Relaxed structures: BaPtGaSn2

The amount of Sb in BaPtGaSn2 was varied, by putting it in place of one Sn atom in cells of 50, 25 and 10 atoms. In each cell the atoms and the lattice relaxed.

BaPtGaSn2 (I4mm), relaxed in LDA (GPAW):
{"group": "I4mm", "cell": {"a": 4.705, "c": 10.794}, "sites": [["Ba", "2a", 0, 0, 0.999], ["Ga", "2a", 0, 0, 0.4129], ["Pt", "2a", 0, 0, 0.6393], ["Sn", "4b", 0, 0.5, 0.2537]]}

BaPtGaSn2 (I4mm), relaxed in rMS-RPBEl (VASP):
{"group": "I4mm", "cell": {"a": 4.793, "c": 11.023}, "sites": [["Ba", "2a", 0, 0, 0.999], ["Ga", "2a", 0, 0, 0.4147], ["Pt", "2a", 0, 0, 0.6396], ["Sn", "4b", 0, 0.5, 0.2527]]}

BaPtGaSn2 (I4mm), relaxed in rSCAN (VASP):
{"group": "I4mm", "cell": {"a": 4.786, "c": 11.017}, "sites": [["Ba", "2a", 0, 0, 0.9983], ["Ga", "2a", 0, 0, 0.4148], ["Pt", "2a", 0, 0, 0.6398], ["Sn", "4b", 0, 0.5, 0.2529]]}

Sb substituting for Sn in BaPtGaSn2 (I4mm), 5% Sb, relaxed in r2SCAN (our DFT code):
50
Lattice="-9.571 4.7876 0 -4.7814 -9.5669 0 0 0 11.0322" pbc="T T T"
Ba -9.562 -4.783 0.016
Ba -4.783 -4.783 0.012
Ba -9.575 0.006 0.016
Ga -7.173 -7.173 0.943
Ga -2.393 -2.393 0.943
Ga -11.959 -2.39 0.951
Ga -7.178 -2.387 0.951
Ga -7.178 2.395 0.957
Sn -4.786 -7.177 2.721
Sn -11.964 -4.781 2.725
Sn -7.174 -4.784 2.725
Sn -2.392 -4.781 2.725
Sn -9.569 -2.389 2.724
Sn -4.78 -2.388 2.721
Sn -7.173 0.004 2.725
Sn -2.392 0.001 2.716
Sn -9.575 2.398 2.723
Sn -4.781 2.391 2.723
Pt -9.569 -4.783 3.981
Pt -4.783 -4.783 3.982
Pt -9.568 0.005 3.981
Pt -4.777 0.001 3.991
Pt -0.007 0.001 3.991
Ba -7.174 -7.186 5.533
Ba -11.962 -2.385 5.519
Ba -7.175 -2.393 5.519
Ba -2.392 -2.38 5.533
Ba -7.178 2.395 5.522
Ga -14.297 -4.78 6.469
Ga -9.562 -4.768 6.455
Ga -4.783 -4.783 6.454
Ga -9.575 -0.01 6.455
Ga -4.84 0.003 6.469
Sn -4.768 -7.15 8.238
Sn -9.584 -7.148 8.232
Sn -11.942 -4.777 8.249
Sn -7.176 -4.782 8.232
Sn -2.39 -4.783 8.232
Sn -9.569 -2.389 8.24
Sn -4.798 -2.415 8.238
Sn -7.195 0 8.249
Sb -2.392 0.001 8.246
Sn -9.553 2.37 8.232
Pt -7.178 -7.175 9.484
Pt -11.957 -2.381 9.503
Pt -7.18 -2.396 9.503
Pt -2.388 -2.39 9.484
Pt -7.178 2.395 9.51
Ba -4.782 0.003 11.031
Ba -0.002 -0.001 11.031

Sb substituting for Sn in BaPtGaSn2 (I4mm), 5% Sb, relaxed in PBEsol (our DFT code):
50
Lattice="-9.4814 4.7413 0 -4.7383 -9.4777 0 0 0 10.9371" pbc="T T T"
Ba -9.475 -4.74 0.016
Ba -4.739 -4.738 0.011
Ba -9.485 0.004 0.016
Ba -4.738 0.001 0.001
Ba -0.002 0 0.001
Ga -7.108 -7.107 0.937
Ga -11.849 -2.369 0.949
Ga -7.111 -2.367 0.949
Ga -2.371 -2.37 0.937
Ga -7.111 2.371 0.953
Sn -4.743 -7.11 2.692
Sn -11.855 -4.738 2.697
Sn -7.109 -4.741 2.695
Sn -2.37 -4.736 2.695
Sn -9.48 -2.368 2.695
Sn -4.736 -2.367 2.692
Sn -7.105 0.003 2.697
Sn -2.37 0 2.688
Sn -9.486 2.375 2.695
Sn -4.736 2.367 2.695
Pt -9.481 -4.739 3.952
Pt -4.739 -4.738 3.952
Pt -9.479 0.004 3.952
Pt -4.733 0 3.964
Pt -0.007 0.001 3.964
Ba -7.109 -7.119 5.484
Ba -11.851 -2.364 5.473
Ba -7.109 -2.371 5.473
Ba -2.369 -2.358 5.484
Ba -7.111 2.371 5.476
Ga -14.169 -4.737 6.421
Ga -9.475 -4.725 6.406
Ga -4.739 -4.738 6.404
Ga -9.485 -0.01 6.406
Ga -4.791 0.001 6.421
Sn -9.495 -7.087 8.155
Sn -4.726 -7.087 8.161
Sn -11.834 -4.733 8.175
Sn -7.112 -4.74 8.157
Sn -9.48 -2.368 8.164
Sn -4.752 -2.39 8.161
Sn -11.848 0.004 8.157
Sn -7.126 -0.002 8.175
Sb -2.37 0 8.166
Sn -9.465 2.352 8.155
Pt -7.112 -7.115 9.405
Pt -11.847 -2.36 9.427
Pt -7.113 -2.376 9.427
Pt -2.367 -2.362 9.405
Pt -7.111 2.371 9.432

Sb substituting for Sn in BaPtGaSn2 (I4mm), 5% Sb, relaxed in HSE06 (our DFT code):
50
Lattice="-9.5448 4.7757 0 -4.7694 -9.5455 0 0 0 11.0499" pbc="T T T"
Ba -9.538 -4.774 0.026
Ba -4.771 -4.772 0.023
Ba -9.548 0.005 0.026
Ba -4.768 0.002 0.011
Ba -0.004 -0.001 0.011
Ga -7.155 -7.155 0.93
Ga -11.928 -2.387 0.938
Ga -7.158 -2.382 0.938
Ga -2.386 -2.389 0.93
Ga -7.158 2.388 0.944
Sn -4.774 -7.161 2.733
Sn -11.933 -4.772 2.735
Sn -7.156 -4.774 2.735
Sn -2.385 -4.771 2.735
Sn -9.543 -2.384 2.735
Sn -4.768 -2.383 2.733
Sn -7.153 0.004 2.735
Sn -2.386 0.001 2.728
Sn -9.549 2.392 2.737
Sn -4.768 2.385 2.737
Pt -9.544 -4.772 3.977
Pt -4.771 -4.772 3.978
Pt -9.542 0.003 3.977
Pt -4.765 0 3.99
Pt -0.006 0.001 3.99
Ba -11.93 -2.38 5.538
Ba -7.156 -2.388 5.538
Ba -7.158 2.388 5.542
Ba -7.156 -7.171 5.55
Ba -2.386 -2.374 5.55
Ga -4.771 -4.772 6.449
Ga -14.259 -4.77 6.468
Ga -9.535 -4.758 6.451
Ga -9.551 -0.011 6.451
Ga -4.827 0.002 6.468
Sn -9.559 -7.136 8.251
Sn -4.757 -7.135 8.259
Sn -11.913 -4.767 8.272
Sn -7.158 -4.774 8.254
Sn -2.383 -4.77 8.254
Sn -9.543 -2.384 8.26
Sn -4.784 -2.41 8.259
Sn -7.173 -0.001 8.272
Sb -2.386 0.001 8.263
Sn -9.527 2.367 8.251
Pt -7.16 -7.167 9.487
Pt -11.925 -2.376 9.508
Pt -7.161 -2.393 9.508
Pt -2.381 -2.377 9.487
Pt -7.158 2.388 9.515

Sb substituting for Sn in BaPtGaSn2 (I4mm), 10% Sb, relaxed in r2SCAN (our DFT code):
25
Lattice="-7.1978 2.3952 -5.4882 2.4 7.1879 -5.4882 -2.4 -7.1879 -5.4882" pbc="T T T"
Sn -4.818 2.422 -13.758
Sn -7.218 0.005 -13.747
Ba -4.797 -0.005 -10.987
Ba -4.798 4.791 -10.967
Ga -7.198 -2.397 -10.028
Ga -7.143 2.393 -10.014
Ga -2.396 2.387 -10.039
Sn -4.792 -2.394 -8.273
Sn -7.179 -0.027 -8.27
Sn -2.399 0 -8.268
Sn -4.778 2.39 -8.258
Sn -0.006 2.394 -8.273
Sn -2.413 4.762 -8.27
Pt -4.801 -4.794 -7.036
Pt -4.788 -0.006 -7.005
Pt -0.01 0.006 -7.005
Pt -4.798 4.791 -7.013
Pt 0.002 4.794 -7.036
Ba -2.404 -2.386 -5.466
Ba -2.394 2.386 -5.465
Ga -0.003 4.801 -4.551
Ga -4.853 0.002 -4.526
Sb -2.399 0 -2.776
Sn 0.014 2.426 -2.782
Ba -0.002 0.005 -0.01

Sb substituting for Sn in BaPtGaSn2 (I4mm), 10% Sb, relaxed in PBEsol (our DFT code):
25
Lattice="-7.1312 2.3725 -5.4432 2.3776 7.1188 -5.4432 -2.3776 -7.1188 -5.4432" pbc="T T T"
Sn -7.15 0.005 -13.638
Sn -4.772 2.395 -13.649
Ba -4.753 -0.005 -10.893
Ba -4.754 4.746 -10.877
Ga -2.374 2.364 -9.953
Ga -7.132 -2.373 -9.941
Ga -7.08 2.37 -9.927
Sn -4.747 -2.373 -8.211
Sn -7.114 -0.023 -8.205
Sn -2.377 0 -8.205
Sn -4.736 2.367 -8.195
Sn -0.007 2.372 -8.211
Sn -2.389 4.721 -8.208
Pt -4.756 -4.753 -6.973
Pt -4.754 4.746 -6.951
Pt 0.002 4.752 -6.973
Pt -4.744 -0.007 -6.942
Pt -0.01 0.006 -6.942
Ba -2.381 -2.365 -5.422
Ba -2.373 2.364 -5.422
Ga -4.805 0.002 -4.484
Ga -0.002 4.754 -4.51
Sb -2.377 0 -2.761
Sn 0.013 2.397 -2.765
Ba -0.001 0.004 -0.007

Sb substituting for Sn in BaPtGaSn2 (I4mm), 10% Sb, relaxed in HSE06 (our DFT code):
25
Lattice="-7.1786 2.3877 -5.5023 2.3932 7.164 -5.5023 -2.3932 -7.164 -5.5023" pbc="T T T"
Sn -7.197 0.005 -13.774
Sn -4.804 2.413 -13.785
Ba -4.782 -0.005 -11.004
Ba -0.003 0.005 -11.004
Ba -4.786 4.776 -10.986
Ga -7.179 -2.388 -10.07
Ga -7.126 2.385 -10.055
Ga -2.389 2.38 -10.08
Sn -4.779 -2.389 -8.287
Sn -7.16 -0.025 -8.282
Sn -2.393 0 -8.28
Sn -4.767 2.382 -8.272
Sn -0.007 2.389 -8.287
Sn -2.406 4.749 -8.283
Pt -4.787 -4.786 -7.063
Pt 0.002 4.785 -7.063
Pt -4.776 -0.007 -7.032
Pt -0.01 0.007 -7.032
Pt -4.786 4.776 -7.04
Ba -2.397 -2.379 -5.471
Ba -2.389 2.379 -5.471
Ga -4.839 0.003 -4.553
Ga -0.004 4.783 -4.578
Sb -2.393 0 -2.782
Sn 0.014 2.415 -2.781

Sb substituting for Sn in BaPtGaSn2 (I4mm), 25% Sb, relaxed in r2SCAN (our DFT code):
10
Lattice="2.4084 2.3918 5.4819 -2.4084 -2.3918 5.4819 4.8166 -4.7834 0" pbc="T T T"
Ba 4.815 -4.775 0.009
Ga 2.37 -2.384 0.953
Pt 4.811 -4.782 3.951
Ba 2.409 -2.4 5.491
Ga 0.038 -0.007 6.434
Sb 2.408 -4.783 8.188
Sn 0 -2.392 8.186
Sn 4.817 -2.392 8.182
Sn 2.408 0 8.186
Pt 2.414 -2.393 9.433

Sb substituting for Sn in BaPtGaSn2 (I4mm), 25% Sb, relaxed in PBEsol (our DFT code):
10
Lattice="2.3837 2.3673 5.4403 -2.3837 -2.3673 5.4403 4.7698 -4.737 0" pbc="T T T"
Ba 4.769 -4.729 0.011
Ga 2.349 -2.362 0.948
Pt 4.765 -4.731 3.926
Ba 2.385 -2.376 5.451
Ga 0.036 -0.006 6.388
Sb 2.385 -4.736 8.119
Sn 0.001 -2.368 8.119
Sn 4.769 -2.369 8.115
Sn 2.384 -0.001 8.121
Pt 2.39 -2.375 9.367

Sb substituting for Sn in BaPtGaSn2 (I4mm), 25% Sb, relaxed in LDA (GPAW):
10
Lattice="2.3647 2.349 5.3819 -2.3647 -2.349 5.3819 4.7304 -4.699 0" pbc="T T T"
Ba 4.73 -4.692 0.012
Ga 2.328 -2.343 0.942
Pt 4.726 -4.693 3.878
Ba 2.365 -2.356 5.394
Ga 0.037 -0.006 6.324
Sb 2.365 -4.699 8.033
Sn 0 -2.349 8.033
Sn 4.73 -2.35 8.029
Sn 2.365 0 8.035
Pt 2.37 -2.355 9.26

Sb substituting for Sn in BaPtGaSn2 (I4mm), 25% Sb, relaxed in rMS-RPBEl (VASP):
10
Lattice="2.4068 2.3833 5.505 -2.4068 -2.3833 5.505 4.8128 -4.7657 0" pbc="T T T"
Ga 2.364 -2.391 0.942
Pt 4.81 -4.756 3.966
Ba 2.412 -7.137 5.521
Ba 2.401 -2.395 5.521
Ga 0.043 0.008 6.447
Sb 2.406 -4.766 8.231
Sn 0 -2.383 8.221
Sn 4.813 -2.383 8.222
Sn 2.407 0 8.226
Pt 2.409 -2.393 9.471

Sb substituting for Sn in BaPtGaSn2 (I4mm), 25% Sb, relaxed in rSCAN (VASP):
10
Lattice="2.4063 2.3911 5.4855 -2.4063 -2.3911 5.4855 4.815 -4.7846 0" pbc="T T T"
Ba 4.814 -4.783 0.013
Ga 2.387 -2.385 0.949
Pt 4.808 -4.788 3.949
Ba 2.409 -2.394 5.499
Ga 0.021 -0.007 6.435
Sb 2.408 -4.784 8.198
Sn 0.001 -2.392 8.193
Sn 4.814 -2.393 8.191
Sn 2.407 -0.001 8.19
Pt 2.414 -2.389 9.435

Sb substituting for Sn in BaPtGaSn2 (I4mm), 25% Sb, relaxed in HSE06 (our DFT code):
10
Lattice="2.3993 2.3801 5.4994 -2.3993 -2.3801 5.4994 4.8022 -4.7639 0" pbc="T T T"
Ba 4.799 -4.756 0.021
Ga 2.364 -2.374 0.94
Pt 4.797 -4.756 3.955
Ba 2.405 -2.39 5.52
Ga 0.037 -0.008 6.439
Sb 2.402 -4.763 8.215
Sn 0.001 -2.381 8.22
Sn 4.801 -2.383 8.217
Sn 2.4 -0.001 8.221
Pt 2.406 -2.39 9.454
